Relaxed structures: Fdd2 Y3Ge5(001) on Fm-3m Au(100)

1 cell of Y3Ge5(001) on 6 of Au(100), with [100] along [011]; the film is strained by +1.2% and +0.8% in the plane and −0.4% along its normal. The learned potential PET-MAD placed the film on the substrate, for up to three pairs of terminations. DFT then relaxed up to 6 Å on each side of the interface, with the rest of the substrate held and the rest of the film rigid, and the same atoms of each slab alone.

The interface (36 Au, 20 Ge and 12 Y atoms), relaxed in r2SCAN+rVV10:
68
Lattice="-5.8147 0 0 -2.9074 -8.722 0 0 0 38.4" pbc="T T F"
Au -7.266 -7.274 7.046
Au -4.358 -7.274 7.046
Au -7.266 -4.367 7.046
Au -4.358 -4.367 7.046
Au -4.358 -1.46 7.046
Au -1.451 -1.46 7.046
Au -5.814 -5.822 9.083
Au -2.906 -5.822 9.083
Au -5.814 -2.915 9.083
Au -2.906 -2.915 9.083
Au -5.814 -0.007 9.083
Au -2.906 -0.007 9.083
Au -7.262 -7.265 11.151
Au -4.354 -7.265 11.151
Au -7.262 -4.358 11.151
Au -4.354 -4.358 11.151
Au -4.354 -1.451 11.151
Au -1.447 -1.451 11.151
Au -8.712 -8.706 13.209
Au -5.807 -8.711 13.2
Au -5.81 -5.82 13.209
Au -2.9 -5.814 13.2
Au -5.808 -2.902 13.186
Au -2.9 -2.902 13.191
Au -7.258 -4.364 15.233
Au -4.356 -1.439 15.232
Au -7.261 -7.262 15.303
Au -4.354 -7.262 15.273
Au -4.354 -4.373 15.254
Au -1.445 -1.429 15.254
Au -5.807 -2.901 17.296
Au -2.9 -2.901 17.28
Au -8.68 -8.668 17.404
Au -5.867 -8.669 17.389
Au -5.842 -5.857 17.405
Au -2.841 -5.856 17.39
Ge -4.33 -4.365 18.798
Ge -1.469 -1.436 18.798
Ge -7.262 -7.261 19.328
Y -4.354 -7.262 19.906
Y -7.233 -4.303 19.946
Y -4.381 -1.496 19.946
Ge -4.333 -4.413 21.223
Ge -1.463 -1.388 21.223
Ge -6.203 -8.351 22.009
Ge -2.501 -6.175 22.005
Ge -5.806 -2.901 22.603
Y -2.898 -2.9 23.38
Y -2.967 -8.685 23.457
Y -5.742 -5.836 23.456
Ge -2.927 -5.732 24.517
Ge -2.876 -0.068 24.522
Ge -6.92 -4.038 25.465
Ge -4.696 -1.766 25.46
Ge -4.354 -7.259 25.974
Y -7.262 -7.262 26.762
Y -4.328 -4.352 26.853
Y -1.47 -1.45 26.856
Ge -1.551 -4.415 27.938
Ge -4.249 -1.393 27.936
Ge -3.063 -8.562 28.966
Ge -5.64 -5.956 28.971
Ge -2.898 -2.897 29.528
Y -5.806 -2.899 30.159
Y -5.856 -8.612 30.366
Y -2.858 -5.905 30.368
Ge -5.817 -5.657 31.398
Ge -5.809 -0.136 31.39

The strained slab of Fdd2 Y3Ge5(001) alone (20 Ge and 12 Y atoms), relaxed in r2SCAN+rVV10:
32
Lattice="-5.8147 0 0 -2.9074 -8.722 0 0 0 25.92" pbc="T T F"
Ge -4.351 -4.485 6.559
Ge -1.447 -1.311 6.559
Y -1.446 -4.216 7.726
Y -4.349 -1.577 7.726
Y -4.352 -7.258 7.803
Ge -7.258 -7.258 8.296
Ge -4.376 -4.313 8.968
Ge -1.417 -1.477 8.969
Ge -5.962 -8.644 10.027
Ge -2.745 -5.876 10.024
Ge -5.806 -2.899 10.439
Y -2.924 -8.645 11.315
Y -5.783 -5.873 11.314
Y -2.898 -2.898 11.266
Ge -2.926 -5.729 12.463
Ge -2.874 -0.065 12.468
Ge -6.918 -4.036 13.411
Ge -4.695 -1.764 13.406
Ge -4.353 -7.257 13.92
Y -7.261 -7.259 14.707
Y -4.326 -4.35 14.799
Y -1.469 -1.447 14.802
Ge -1.55 -4.412 15.884
Ge -4.247 -1.391 15.882
Ge -3.061 -8.56 16.912
Ge -5.638 -5.953 16.917
Ge -2.896 -2.895 17.474
Y -5.805 -2.897 18.104
Y -5.854 -8.61 18.312
Y -2.857 -5.902 18.314
Ge -5.815 -5.655 19.344
Ge -5.807 -0.133 19.336
